Relaxed crystal structures

Ta8Zn (I4/mmm), relaxed in r2SCAN:
{"group": "I4/mmm", "cell": {"a": 9.629, "c": 3.418}, "sites": [["Ta", "8h", 0.3349, 0.3349, 0], ["Ta", "8i", 0.3312, 0, 0], ["Zn", "2a", 0, 0, 0]]}

Ta4Nb3Mo2 (P-1), relaxed in r2SCAN:
{"group": "P-1", "cell": {"a": 5.577, "b": 7.397, "c": 8.419, "alpha": 76.09, "beta": 71.26, "gamma": 75.46}, "sites": [["Ta", "2i", 0.0805, 0.1609, 0.0647], ["Ta", "2i", 0.0836, 0.1758, 0.7151], ["Ta", "2i", 0.2485, 0.4961, 0.8397], ["Ta", "2i", 0.4166, 0.832, 0.6116], ["Nb", "2i", 0.25, 0.5095, 0.493], ["Nb", "2i", 0.4155, 0.8232, 0.9477], ["Nb", "2i", 0.4154, 0.843, 0.2755], ["Mo", "2i", 0.0824, 0.1677, 0.388], ["Mo", "2i", 0.2472, 0.4977, 0.1679]]}
